Relaxed surfaces of Zr6N (P-31m)

Miller indices refer to the conventional cell with roughly a = 5.7 Å, c = 5.2 Å. A slab's termination, or an adsorbate's site, needn't be the most stable one. Unless it was free, the lattice is the bulk crystal's, which may come from another functional.

A (10-10) slab (2 N and 12 Zr atoms), relaxed in RPBE:
14
Lattice="5.2192 0 0 0 5.7146 0 0 0 23.1721" pbc="T T F"
Zr 1.249 1.092 7.618
Zr 3.971 4.623 7.618
N 0 0 9.032
Zr 3.882 1.871 9.16
Zr 1.337 3.844 9.16
Zr 1.28 0.929 10.739
Zr 3.939 4.786 10.739
Zr 3.939 1.928 12.433
Zr 1.28 3.786 12.433
Zr 1.337 0.986 14.012
Zr 3.882 4.728 14.012
N 0 2.857 14.14
Zr 3.971 1.766 15.554
Zr 1.249 3.949 15.554

A (10-10) slab with O added as an adsorbate (4 N, 1 O and 24 Zr atoms), relaxed in RPBE with the first 14 atoms held:
29
Lattice="5.2192 5.7146 0 -5.2192 5.7146 0 0 0 23.1721" pbc="T T F"
Zr -1.249 4.623 6.368
Zr 3.971 4.623 6.368
Zr -3.971 6.806 6.368
Zr 1.249 6.806 6.368
N 0 0 7.782
N 0 5.715 7.782
Zr -1.337 1.871 7.91
Zr 1.337 3.844 7.91
Zr -1.337 7.586 7.91
Zr 1.337 9.558 7.91
Zr -1.28 4.786 9.489
Zr 3.939 4.786 9.489
Zr -3.939 6.643 9.489
Zr 1.28 6.643 9.489
Zr -1.287 1.938 11.172
Zr 1.263 3.797 11.183
Zr -1.263 7.632 11.183
Zr 1.287 9.491 11.172
Zr -1.376 4.734 12.781
Zr 3.849 4.665 12.847
Zr 1.376 6.695 12.781
Zr -3.849 6.765 12.847
N -0.002 2.873 12.864
N 0.001 8.556 12.864
O 0 0 14.28
Zr 1.209 3.994 14.326
Zr -1.21 7.435 14.326
Zr -1.14 1.818 14.351
Zr 1.14 9.611 14.351

A (10-10) slab with O added as an adsorbate (4 N, 1 O and 24 Zr atoms), relaxed in RPBE with the first 14 atoms held:
29
Lattice="5.2192 5.7146 0 -5.2192 5.7146 0 0 0 23.1721" pbc="T T F"
Zr -1.249 4.623 6.368
Zr 3.971 4.623 6.368
Zr -3.971 6.806 6.368
Zr 1.249 6.806 6.368
N 0 0 7.782
N 0 5.715 7.782
Zr -1.337 1.871 7.91
Zr 1.337 3.844 7.91
Zr -1.337 7.586 7.91
Zr 1.337 9.558 7.91
Zr -1.28 4.786 9.489
Zr 3.939 4.786 9.489
Zr -3.939 6.643 9.489
Zr 1.28 6.643 9.489
Zr -1.284 1.905 11.178
Zr 1.277 3.756 11.211
Zr -1.302 7.652 11.195
Zr 1.288 9.515 11.172
Zr 1.291 6.695 12.687
Zr -1.364 4.754 12.757
Zr 3.864 4.755 12.775
N 0.013 8.592 12.842
N -0.075 2.883 12.931
Zr -3.921 6.766 12.911
Zr -1.475 1.814 14.275
Zr -1.266 7.558 14.323
Zr 1.243 9.582 14.296
Zr 1.216 3.895 14.373
O -3.245 7.775 14.885

A (2-1-11) slab (4 N and 24 Zr atoms), relaxed in RPBE:
28
Lattice="7.7393 0 0 1.4099 7.6098 0 0 0 23.0177" pbc="T T F"
N 2.093 1.741 7.637
Zr 4.291 1.505 7.652
Zr 2.262 3.945 7.652
Zr 7.933 6.599 7.677
Zr 5.398 4.49 8.028
Zr 7.626 1.877 8.057
Zr 3.235 7.157 8.057
Zr 2.284 1.899 10.047
Zr 7.881 4.464 10
Zr 5.825 6.935 10
N 5.615 4.67 10.213
Zr 5.441 2.415 10.425
Zr 3.366 4.909 10.425
Zr 8.947 7.442 10.555
Zr 5.832 4.85 12.463
Zr 7.928 2.267 12.592
Zr 3.673 7.383 12.592
N 0.015 0.012 12.805
Zr 5.488 0.219 13.017
Zr 3.346 2.783 12.971
Zr 1.215 5.357 13.017
Zr 0.231 0.192 14.99
Zr 5.742 2.805 14.961
Zr 3.804 5.135 14.961
Zr 6.845 5.694 15.341
Zr 3.368 0.738 15.365
N 3.537 2.942 15.38
Zr 1.339 3.177 15.365

A (2-1-11) slab with O added as an adsorbate (4 N, 1 O and 24 Zr atoms), relaxed in RPBE with the first 14 atoms held:
29
Lattice="7.7393 0 0 1.4099 7.6098 0 0 0 23.0177" pbc="T T F"
Zr 4.291 1.505 6.402
N 2.093 1.741 6.387
Zr 2.262 3.945 6.402
Zr 7.933 6.599 6.427
Zr 7.626 1.877 6.807
Zr 5.398 4.49 6.778
Zr 3.235 7.157 6.807
Zr 2.284 1.899 8.797
Zr 7.881 4.464 8.75
Zr 5.825 6.935 8.75
N 5.615 4.67 8.963
Zr 5.441 2.415 9.175
Zr 3.366 4.909 9.175
Zr 8.947 7.442 9.305
Zr 5.81 4.858 11.223
Zr 7.935 2.265 11.334
Zr 3.67 7.381 11.363
N 0.016 0 11.549
Zr 3.36 2.801 11.713
Zr 5.488 0.21 11.755
Zr 1.217 5.35 11.76
Zr 0.163 0.241 13.725
Zr 5.745 2.802 13.656
Zr 3.812 5.168 13.876
Zr 3.406 0.705 14.149
N 3.535 2.959 14.108
Zr 1.337 3.139 14.13
Zr 6.857 5.719 14.154
O 5.119 6.429 15.028

A (2-1-11) slab with O added as an adsorbate (4 N, 1 O and 24 Zr atoms), relaxed in RPBE with the first 14 atoms held:
29
Lattice="7.7393 0 0 1.4099 7.6098 0 0 0 23.0177" pbc="T T F"
Zr 4.291 1.505 6.402
N 2.093 1.741 6.387
Zr 2.262 3.945 6.402
Zr 7.933 6.599 6.427
Zr 7.626 1.877 6.807
Zr 5.398 4.49 6.778
Zr 3.235 7.157 6.807
Zr 2.284 1.899 8.797
Zr 7.881 4.464 8.75
Zr 5.825 6.935 8.75
N 5.615 4.67 8.963
Zr 5.441 2.415 9.175
Zr 3.366 4.909 9.175
Zr 8.947 7.442 9.305
Zr 5.818 4.854 11.212
Zr 7.915 2.263 11.318
Zr 3.685 7.429 11.306
N 0.026 0.027 11.558
Zr 3.377 2.761 11.742
Zr 5.512 0.181 11.773
Zr 1.279 5.371 11.786
Zr 5.77 2.797 13.73
Zr 0.33 0.146 13.788
Zr 3.742 5.171 13.845
Zr 6.931 5.655 14.034
N 3.579 2.923 14.135
Zr 1.367 3.129 14.059
Zr 3.364 0.705 14.279
O 3.363 6.937 14.941

A (11-21) slab (8 N and 48 Zr atoms), relaxed in RPBE:
56
Lattice="7.7393 0 0 -2.8199 15.2196 0 0 0 25.0252" pbc="T T F"
Zr 3.685 1.327 8.636
Zr 4.356 11.26 8.626
Zr 5.782 3.733 8.685
Zr 0.22 6.281 8.677
Zr 2.417 8.783 8.685
Zr -1.39 13.998 8.71
Zr 3.143 14.152 8.898
Zr 0.746 1.935 9.011
Zr 1.216 11.653 8.978
Zr 2.815 4.286 9.126
Zr -0.844 9.153 9.113
Zr 4.928 6.721 9.201
N 7.577 0.11 9.528
N 2.824 10.476 10.024
N 4.304 2.898 10.125
Zr 5.897 1.48 10.821
Zr 0.759 14.228 10.911
Zr 0.205 4.238 11.019
Zr 4.42 9.229 11.042
Zr -1.227 11.792 10.957
Zr 2.28 6.677 11.069
Zr 1.219 9.71 11.415
Zr 3.239 12.222 11.375
Zr 2.709 2.148 11.517
Zr -2.273 14.761 11.532
Zr 4.789 4.566 11.554
Zr -0.828 7.159 11.58
N 0.728 5.867 12.547
N -0.739 13.453 12.478
Zr 0.818 12.161 13.445
Zr 0.101 1.952 13.509
Zr 2.263 4.559 13.493
Zr 2.941 14.754 13.471
Zr -1.23 9.61 13.61
Zr 4.49 7.098 13.651
Zr 3.309 10.091 13.983
Zr -2.291 12.643 13.956
Zr -0.215 15.082 14.006
Zr -0.769 5.092 14.114
Zr 1.217 7.528 14.068
Zr 4.652 2.62 14.204
N 6.245 1.202 14.9
N 4.905 8.844 15.002
N 2.972 3.99 15.498
Zr 2.801 12.598 15.824
Zr 0.834 10.167 15.912
Zr 4.914 15.034 15.899
Zr 2.063 2.165 16.014
Zr -1.226 7.667 16.047
Zr 4.586 5.168 16.127
Zr 4.767 0.368 16.34
Zr 1.379 5.322 16.315
Zr 5.312 10.537 16.34
Zr -0.23 13.038 16.348
Zr 6.864 2.773 16.389
Zr 3.373 8.059 16.399

A (11-21) slab with O added as an adsorbate (8 N, 1 O and 48 Zr atoms), relaxed in RPBE with the first 29 atoms held:
57
Lattice="7.7393 0 0 -2.8199 15.2196 0 0 0 25.0252" pbc="T T F"
Zr 3.685 1.327 7.386
Zr 5.782 3.733 7.435
Zr 0.22 6.281 7.427
Zr 2.417 8.783 7.435
Zr 4.356 11.26 7.376
Zr -1.39 13.998 7.46
Zr 3.143 14.152 7.648
Zr 1.216 11.653 7.728
Zr 0.746 1.935 7.761
Zr 2.815 4.286 7.876
Zr -0.844 9.153 7.863
Zr 4.928 6.721 7.951
N 7.577 0.11 8.278
N 2.824 10.476 8.774
N 4.304 2.898 8.875
Zr 5.897 1.48 9.571
Zr -1.227 11.792 9.707
Zr 0.759 14.228 9.661
Zr 0.205 4.238 9.769
Zr 2.28 6.677 9.819
Zr 4.42 9.229 9.792
Zr 3.239 12.222 10.125
Zr 1.219 9.71 10.165
Zr 2.709 2.148 10.267
Zr 4.789 4.566 10.304
Zr -0.828 7.159 10.33
Zr -2.273 14.761 10.282
N -0.739 13.453 11.228
N 0.728 5.867 11.297
Zr 0.105 1.968 12.246
Zr 2.266 4.554 12.238
Zr 0.809 12.157 12.232
Zr 2.933 14.766 12.221
Zr 4.481 7.104 12.382
Zr -1.211 9.607 12.378
Zr -2.317 12.662 12.694
Zr -0.218 15.12 12.721
Zr -0.771 5.09 12.842
Zr 1.225 7.517 12.816
Zr 3.304 10.086 12.75
Zr 4.657 2.629 12.947
N 6.253 1.221 13.635
N 4.902 8.849 13.756
N 2.968 3.981 14.241
Zr 2.845 12.638 14.554
Zr 4.923 15.052 14.624
Zr -1.225 7.614 14.745
Zr 2.072 2.151 14.763
Zr 0.812 10.165 14.796
Zr 4.584 5.157 14.858
Zr 4.803 0.407 15.11
Zr 6.875 2.799 15.122
Zr 1.373 5.307 15.057
Zr 3.387 8.025 15.145
Zr 5.383 10.551 15.12
Zr -0.244 13.109 15.147
O -0.586 11.282 15.99

A (11-21) slab with O added as an adsorbate (8 N, 1 O and 48 Zr atoms), relaxed in RPBE with the first 29 atoms held:
57
Lattice="7.7393 0 0 -2.8199 15.2196 0 0 0 25.0252" pbc="T T F"
Zr 3.685 1.327 7.386
Zr 5.782 3.733 7.435
Zr 0.22 6.281 7.427
Zr 2.417 8.783 7.435
Zr 4.356 11.26 7.376
Zr -1.39 13.998 7.46
Zr 3.143 14.152 7.648
Zr 1.216 11.653 7.728
Zr 0.746 1.935 7.761
Zr 2.815 4.286 7.876
Zr -0.844 9.153 7.863
Zr 4.928 6.721 7.951
N 7.577 0.11 8.278
N 2.824 10.476 8.774
N 4.304 2.898 8.875
Zr 5.897 1.48 9.571
Zr -1.227 11.792 9.707
Zr 0.759 14.228 9.661
Zr 0.205 4.238 9.769
Zr 2.28 6.677 9.819
Zr 4.42 9.229 9.792
Zr 3.239 12.222 10.125
Zr 1.219 9.71 10.165
Zr 2.709 2.148 10.267
Zr 4.789 4.566 10.304
Zr -0.828 7.159 10.33
Zr -2.273 14.761 10.282
N -0.739 13.453 11.228
N 0.728 5.867 11.297
Zr 0.813 12.155 12.212
Zr 2.938 14.755 12.234
Zr 0.102 1.952 12.259
Zr 2.25 4.543 12.252
Zr 4.478 7.096 12.417
Zr -1.221 9.609 12.353
Zr 3.342 10.108 12.742
Zr -2.286 12.656 12.716
Zr 1.222 7.531 12.756
Zr -0.212 15.093 12.756
Zr -0.77 5.087 12.858
Zr 4.668 2.632 12.956
N 6.25 1.207 13.657
N 4.939 8.828 13.774
N 2.963 4.035 14.281
Zr 2.808 12.588 14.592
Zr 0.878 10.053 14.701
Zr 4.919 15.048 14.66
Zr 2.061 2.207 14.763
Zr -1.14 7.675 14.786
Zr 4.591 5.175 14.91
Zr 1.416 5.482 15.048
Zr 4.767 0.384 15.093
Zr 6.874 2.804 15.129
Zr 3.352 8.069 15.135
Zr 5.359 10.535 15.087
Zr -0.214 13.032 15.091
O 1.097 7.712 15.246

A (10-10) slab with CO added as an adsorbate (1 C, 4 N, 1 O and 24 Zr atoms), relaxed in RPBE with the first 14 atoms held:
30
Lattice="5.2192 5.7146 0 -5.2192 5.7146 0 0 0 23.1721" pbc="T T F"
Zr -1.249 4.623 6.368
Zr 3.971 4.623 6.368
Zr -3.971 6.806 6.368
Zr 1.249 6.806 6.368
N 0 0 7.782
N 0 5.715 7.782
Zr -1.337 1.871 7.91
Zr 1.337 3.844 7.91
Zr -1.337 7.586 7.91
Zr 1.337 9.558 7.91
Zr -1.28 4.786 9.489
Zr 3.939 4.786 9.489
Zr -3.939 6.643 9.489
Zr 1.28 6.643 9.489
Zr -1.301 1.942 11.179
Zr 1.31 3.812 11.157
Zr -1.282 7.638 11.223
Zr 1.295 9.507 11.23
Zr -3.917 6.753 12.731
N 0.026 2.859 12.794
Zr -1.313 4.701 12.756
Zr 3.903 4.675 12.786
Zr 1.334 6.69 12.788
N -0.012 8.551 12.966
Zr 1.206 3.921 14.322
Zr -1.268 2.032 14.409
Zr -1.277 7.36 14.361
Zr 1.344 9.583 14.379
C -1.577 4.02 15.035
O -1.999 5.331 15.071

A (10-10) slab with CO added as an adsorbate (1 C, 4 N, 1 O and 24 Zr atoms), relaxed in RPBE with the first 14 atoms held:
30
Lattice="5.2192 5.7146 0 -5.2192 5.7146 0 0 0 23.1721" pbc="T T F"
Zr -1.249 4.623 6.368
Zr 3.971 4.623 6.368
Zr -3.971 6.806 6.368
Zr 1.249 6.806 6.368
N 0 0 7.782
N 0 5.715 7.782
Zr -1.337 1.871 7.91
Zr 1.337 3.844 7.91
Zr -1.337 7.586 7.91
Zr 1.337 9.558 7.91
Zr -1.28 4.786 9.489
Zr 3.939 4.786 9.489
Zr -3.939 6.643 9.489
Zr 1.28 6.643 9.489
Zr -1.333 1.888 11.241
Zr 1.259 3.808 11.159
Zr -1.218 7.588 11.207
Zr 1.278 9.471 11.295
Zr -3.827 6.689 12.512
N -0.011 2.793 12.817
Zr -1.301 4.632 12.818
Zr 3.818 4.611 12.776
Zr 1.321 6.763 12.882
N -0.001 8.585 13.083
Zr 1.257 3.688 14.351
Zr -1.444 7.393 14.377
Zr -0.819 1.479 14.476
Zr 1.091 10.175 14.465
C -3.74 7.007 14.85
O -4.567 6.19 15.741

A (10-10) slab with CO added as an adsorbate (1 C, 4 N, 1 O and 24 Zr atoms), relaxed in RPBE with the first 14 atoms held:
30
Lattice="5.2192 5.7146 0 -5.2192 5.7146 0 0 0 23.1721" pbc="T T F"
Zr -1.249 4.623 6.368
Zr 3.971 4.623 6.368
Zr -3.971 6.806 6.368
Zr 1.249 6.806 6.368
N 0 0 7.782
N 0 5.715 7.782
Zr -1.337 1.871 7.91
Zr 1.337 3.844 7.91
Zr -1.337 7.586 7.91
Zr 1.337 9.558 7.91
Zr -1.28 4.786 9.489
Zr 3.939 4.786 9.489
Zr -3.939 6.643 9.489
Zr 1.28 6.643 9.489
Zr -1.29 1.931 11.179
Zr 1.289 3.775 11.201
Zr -1.296 7.662 11.211
Zr 1.319 9.53 11.19
Zr -1.273 4.713 12.738
Zr 3.904 4.722 12.74
Zr 1.339 6.733 12.749
Zr -3.867 6.691 12.773
N -0.013 2.84 12.919
N 0.036 8.596 12.885
Zr -1.238 1.77 14.305
Zr 1.497 3.858 14.38
Zr -1.19 7.591 14.412
Zr 1.352 9.624 14.359
C 3.463 3.992 15.138
O -0.481 9.428 15.56

A (2-1-11) slab with CO added as an adsorbate (1 C, 4 N, 1 O and 24 Zr atoms), relaxed in RPBE with the first 14 atoms held:
30
Lattice="7.7393 0 0 1.4099 7.6098 0 0 0 23.0177" pbc="T T F"
Zr 4.291 1.505 6.402
N 2.093 1.741 6.387
Zr 2.262 3.945 6.402
Zr 7.933 6.599 6.427
Zr 7.626 1.877 6.807
Zr 5.398 4.49 6.778
Zr 3.235 7.157 6.807
Zr 2.284 1.899 8.797
Zr 7.881 4.464 8.75
Zr 5.825 6.935 8.75
N 5.615 4.67 8.963
Zr 5.441 2.415 9.175
Zr 3.366 4.909 9.175
Zr 8.947 7.442 9.305
Zr 5.83 4.847 11.206
Zr 7.933 2.278 11.313
Zr 3.655 7.388 11.398
N 7.734 0.038 11.573
Zr 3.325 2.782 11.719
Zr 1.21 5.362 11.743
Zr 5.481 0.216 11.79
Zr 5.735 2.706 13.715
Zr 3.756 5.12 13.68
Zr 0.142 0.21 13.804
N 3.506 2.943 14.12
Zr 1.299 3.19 14.065
Zr 6.846 5.75 14.136
C 5.557 0.453 14.221
Zr 3.346 0.791 14.239
O 7.769 7.317 15.235

A (11-21) slab with CO added as an adsorbate (1 C, 8 N, 1 O and 48 Zr atoms), relaxed in RPBE with the first 29 atoms held:
58
Lattice="7.7393 0 0 -2.8199 15.2196 0 0 0 25.0252" pbc="T T F"
Zr 3.685 1.327 7.386
Zr 5.782 3.733 7.435
Zr 0.22 6.281 7.427
Zr 2.417 8.783 7.435
Zr 4.356 11.26 7.376
Zr -1.39 13.998 7.46
Zr 3.143 14.152 7.648
Zr 1.216 11.653 7.728
Zr 0.746 1.935 7.761
Zr 2.815 4.286 7.876
Zr -0.844 9.153 7.863
Zr 4.928 6.721 7.951
N 7.577 0.11 8.278
N 2.824 10.476 8.774
N 4.304 2.898 8.875
Zr 5.897 1.48 9.571
Zr -1.227 11.792 9.707
Zr 0.759 14.228 9.661
Zr 0.205 4.238 9.769
Zr 2.28 6.677 9.819
Zr 4.42 9.229 9.792
Zr 3.239 12.222 10.125
Zr 1.219 9.71 10.165
Zr 2.709 2.148 10.267
Zr 4.789 4.566 10.304
Zr -0.828 7.159 10.33
Zr -2.273 14.761 10.282
N -0.739 13.453 11.228
N 0.728 5.867 11.297
Zr 0.797 12.142 12.216
Zr 2.935 14.754 12.212
Zr 0.107 1.95 12.256
Zr 2.269 4.562 12.257
Zr -1.255 9.6 12.318
Zr 4.472 7.104 12.388
Zr -2.299 12.647 12.698
Zr -0.76 5.071 12.841
Zr 1.226 7.549 12.807
Zr 3.32 10.101 12.764
Zr -0.212 15.073 12.757
Zr 4.654 2.594 12.938
N 6.249 1.191 13.639
N 4.921 8.821 13.767
N 3.011 3.951 14.225
Zr 2.801 12.624 14.558
Zr 4.904 15.026 14.645
Zr 2.065 2.169 14.761
Zr -1.172 7.636 14.78
Zr 0.851 10.014 14.817
Zr 4.602 5.088 14.882
Zr 5.384 10.565 15.033
Zr 4.769 0.376 15.098
Zr 6.863 2.768 15.118
Zr 1.404 5.43 15.101
Zr -0.233 13.057 15.081
Zr 3.356 8.058 15.197
C 1.066 7.638 15.381
O 1.632 8.69 16.271

A (10-10) slab with F added as an adsorbate (1 F, 4 N and 24 Zr atoms), relaxed in r2SCAN with the first 14 atoms held:
29
Lattice="5.1768 5.686 0 -5.1768 5.686 0 0 0 23.1297" pbc="T T F"
Zr -1.246 4.593 6.367
Zr 3.931 4.593 6.367
Zr -3.931 6.779 6.367
Zr 1.246 6.779 6.367
N 0 0 7.76
N 0 5.686 7.76
Zr -1.321 1.866 7.907
Zr 1.321 3.82 7.907
Zr -1.321 7.553 7.907
Zr 1.321 9.506 7.907
Zr -1.269 4.765 9.475
Zr 3.908 4.765 9.475
Zr -3.908 6.607 9.475
Zr 1.269 6.607 9.475
Zr -1.283 1.926 11.147
Zr 1.283 9.446 11.147
Zr 1.256 3.754 11.161
Zr -1.256 7.618 11.161
Zr 3.844 4.733 12.669
Zr -3.844 6.639 12.669
N -0.002 2.825 12.838
Zr -1.31 4.682 12.784
Zr 1.31 6.69 12.784
N 0.002 8.547 12.838
Zr -1.216 1.709 14.25
Zr 1.216 9.663 14.25
Zr 1.273 3.695 14.375
Zr -1.273 7.677 14.375
F 2.588 2.843 15.857

A (10-10) slab with F added as an adsorbate (1 F, 4 N and 24 Zr atoms), relaxed in r2SCAN with the first 14 atoms held:
29
Lattice="5.1768 5.686 0 -5.1768 5.686 0 0 0 23.1297" pbc="T T F"
Zr -1.246 4.593 6.367
Zr 3.931 4.593 6.367
Zr -3.931 6.779 6.367
Zr 1.246 6.779 6.367
N 0 0 7.76
N 0 5.686 7.76
Zr -1.321 1.866 7.907
Zr 1.321 3.82 7.907
Zr -1.321 7.553 7.907
Zr 1.321 9.506 7.907
Zr -1.269 4.765 9.475
Zr 3.908 4.765 9.475
Zr -3.908 6.607 9.475
Zr 1.269 6.607 9.475
Zr -1.261 7.605 11.146
Zr 1.29 9.454 11.147
Zr -1.255 1.94 11.189
Zr 1.266 3.786 11.153
Zr 3.894 4.734 12.626
Zr 1.331 6.651 12.739
Zr -1.282 4.675 12.797
Zr -3.828 6.657 12.764
N 0.006 8.536 12.816
N 0.038 2.839 12.98
Zr 1.444 3.93 14.237
Zr 1.246 9.545 14.249
Zr -1.259 1.607 14.287
Zr -1.229 7.538 14.257
F -1.829 3.66 14.967

A (10-10) slab with F added as an adsorbate (1 F, 4 N and 24 Zr atoms), relaxed in r2SCAN with the first 14 atoms held:
29
Lattice="5.1768 5.686 0 -5.1768 5.686 0 0 0 23.1297" pbc="T T F"
Zr -1.246 4.593 6.367
Zr 3.931 4.593 6.367
Zr -3.931 6.779 6.367
Zr 1.246 6.779 6.367
N 0 0 7.76
N 0 5.686 7.76
Zr -1.321 1.866 7.907
Zr 1.321 3.82 7.907
Zr -1.321 7.553 7.907
Zr 1.321 9.506 7.907
Zr -1.269 4.765 9.475
Zr 3.908 4.765 9.475
Zr -3.908 6.607 9.475
Zr 1.269 6.607 9.475
Zr -1.271 1.908 11.137
Zr 1.272 3.778 11.136
Zr -1.289 7.599 11.173
Zr 1.29 9.457 11.173
Zr 3.887 4.743 12.713
Zr 1.292 6.628 12.714
N 0.001 2.843 12.809
Zr -1.313 4.616 12.796
Zr -3.862 6.756 12.794
N 0.002 8.527 12.864
Zr -1.267 1.741 14.242
Zr 1.27 3.944 14.242
Zr -1.274 7.513 14.256
Zr 1.277 9.546 14.255
F -2.588 5.687 14.514

A (10-10) slab with F added as an adsorbate (1 F, 4 N and 24 Zr atoms), relaxed in r2SCAN with the first 14 atoms held:
29
Lattice="5.1768 5.686 0 -5.1768 5.686 0 0 0 23.1297" pbc="T T F"
Zr -1.246 4.593 6.367
Zr 3.931 4.593 6.367
Zr -3.931 6.779 6.367
Zr 1.246 6.779 6.367
N 0 0 7.76
N 0 5.686 7.76
Zr -1.321 1.866 7.907
Zr 1.321 3.82 7.907
Zr -1.321 7.553 7.907
Zr 1.321 9.506 7.907
Zr -1.269 4.765 9.475
Zr 3.908 4.765 9.475
Zr -3.908 6.607 9.475
Zr 1.269 6.607 9.475
Zr -1.264 1.916 11.138
Zr 1.27 3.758 11.186
Zr -1.268 7.612 11.16
Zr 1.28 9.463 11.152
Zr -1.308 4.698 12.719
Zr 3.868 4.704 12.709
Zr -3.84 6.671 12.741
Zr 1.335 6.708 12.725
N -0.014 2.838 12.883
N 0.004 8.539 12.851
Zr -1.255 1.744 14.256
Zr -1.229 7.439 14.264
Zr 1.25 9.628 14.264
Zr 1.253 3.87 14.45
F 1.214 4.202 16.359

A (2-1-11) slab (4 N and 24 Zr atoms), relaxed in r2SCAN:
28
Lattice="7.6896 0 0 1.3829 7.5642 0 0 0 22.9726" pbc="T T F"
Zr 4.279 1.515 7.643
Zr 2.259 3.937 7.643
N 2.095 1.747 7.655
Zr 7.892 6.58 7.666
Zr 5.363 4.471 8.017
Zr 7.581 1.868 8.055
Zr 3.201 7.121 8.055
Zr 2.269 1.891 10.035
Zr 7.831 4.444 9.987
Zr 5.779 6.904 9.987
N 5.574 4.647 10.182
Zr 5.408 2.406 10.41
Zr 3.339 4.887 10.41
Zr 8.876 7.4 10.551
Zr 5.784 4.822 12.422
Zr 7.869 2.253 12.563
Zr 3.631 7.336 12.563
N 0.013 0.011 12.79
Zr 3.319 2.767 12.938
Zr 5.446 0.215 12.986
Zr 1.191 5.319 12.986
Zr 5.696 2.79 14.918
Zr 3.769 5.101 14.918
Zr 0.225 0.187 14.956
Zr 3.328 0.722 15.33
N 3.492 2.911 15.317
Zr 1.309 3.144 15.33
Zr 6.768 5.643 15.307

A (2-1-11) slab with F added as an adsorbate (1 F, 4 N and 24 Zr atoms), relaxed in r2SCAN with the first 14 atoms held:
29
Lattice="7.6896 0 0 1.3829 7.5642 0 0 0 22.9726" pbc="T T F"
Zr 4.279 1.515 6.393
N 2.095 1.747 6.405
Zr 2.259 3.937 6.393
Zr 7.892 6.58 6.416
Zr 7.581 1.868 6.805
Zr 5.363 4.471 6.767
Zr 3.201 7.121 6.805
Zr 7.831 4.444 8.737
Zr 5.779 6.904 8.737
Zr 2.269 1.891 8.785
N 5.574 4.647 8.932
Zr 5.408 2.406 9.16
Zr 3.339 4.887 9.16
Zr 8.876 7.4 9.301
Zr 5.767 4.827 11.186
Zr 7.868 2.249 11.292
Zr 3.629 7.339 11.345
N 1.401 7.561 11.532
Zr 5.446 0.194 11.732
Zr 3.33 2.774 11.667
Zr 1.201 5.314 11.736
Zr 5.729 2.781 13.623
Zr 0.145 0.239 13.695
Zr 3.762 5.059 13.767
N 3.503 2.908 14.039
Zr 3.368 0.749 14.086
Zr 1.297 3.123 14.083
Zr 6.828 5.659 14.072
F 5.029 6.398 15.139

A (2-1-11) slab with F added as an adsorbate (1 F, 4 N and 24 Zr atoms), relaxed in r2SCAN with the first 14 atoms held:
29
Lattice="7.6896 0 0 1.3829 7.5642 0 0 0 22.9726" pbc="T T F"
Zr 4.279 1.515 6.393
N 2.095 1.747 6.405
Zr 2.259 3.937 6.393
Zr 7.892 6.58 6.416
Zr 7.581 1.868 6.805
Zr 5.363 4.471 6.767
Zr 3.201 7.121 6.805
Zr 7.831 4.444 8.737
Zr 5.779 6.904 8.737
Zr 2.269 1.891 8.785
N 5.574 4.647 8.932
Zr 5.408 2.406 9.16
Zr 3.339 4.887 9.16
Zr 8.876 7.4 9.301
Zr 5.783 4.821 11.178
Zr 7.859 2.229 11.315
Zr 3.606 7.33 11.315
N 0.002 0.002 11.566
Zr 5.437 0.205 11.721
Zr 3.316 2.765 11.67
Zr 1.18 5.312 11.721
Zr 5.67 2.797 13.66
Zr 3.771 5.075 13.66
Zr 0.165 0.137 13.778
Zr 3.308 0.7 14.043
Zr 1.284 3.128 14.043
N 3.458 2.883 14.054
Zr 6.826 5.692 14.12
F 8.151 6.796 15.4

A (11-21) slab (8 N and 48 Zr atoms), relaxed in r2SCAN:
56
Lattice="7.6896 0 0 -2.7658 15.1285 0 0 0 24.9678" pbc="T T F"
Zr 3.653 1.334 8.627
Zr 4.354 11.205 8.616
Zr 5.75 3.733 8.687
Zr 0.228 6.255 8.655
Zr 2.422 8.732 8.677
Zr -1.346 13.935 8.683
Zr 3.163 14.061 8.905
Zr 0.755 1.927 9.022
Zr 1.248 11.584 8.973
Zr 2.801 4.265 9.138
Zr -0.817 9.087 9.097
Zr 4.917 6.686 9.194
N 7.531 0.113 9.531
N 2.839 10.409 10.011
N 4.288 2.883 10.12
Zr 5.869 1.469 10.798
Zr -1.18 11.72 10.927
Zr 0.789 14.14 10.886
Zr 0.223 4.215 11.008
Zr 4.427 9.177 11.02
Zr 2.287 6.641 11.062
Zr 1.245 9.641 11.399
Zr 3.253 12.137 11.368
Zr 2.711 2.129 11.514
Zr -2.222 14.662 11.507
Zr 4.778 4.531 11.551
Zr -0.798 7.111 11.567
N -0.691 13.361 12.443
N 0.747 5.826 12.524
Zr 0.854 12.076 13.401
Zr 2.967 14.657 13.417
Zr 0.111 1.93 13.454
Zr 2.278 4.525 13.461
Zr 4.492 7.05 13.6
Zr -1.19 9.546 13.569
Zr 3.318 10.01 13.948
Zr -2.231 12.546 13.906
Zr 1.236 7.468 14.041
Zr -0.167 14.972 13.96
Zr -0.733 5.048 14.082
Zr 4.642 2.59 14.17
N 6.223 1.176 14.848
N 4.907 8.779 14.957
N 2.98 3.946 15.437
Zr 2.829 12.501 15.774
Zr 4.944 14.922 15.83
Zr 2.066 2.132 15.946
Zr 0.873 10.1 15.871
Zr -1.192 7.603 15.995
Zr 4.582 5.127 16.063
Zr 4.761 0.326 16.281
Zr 6.858 2.725 16.34
Zr 1.402 5.252 16.284
Zr 5.324 10.456 16.29
Zr -0.172 12.932 16.313
Zr 3.391 7.982 16.352
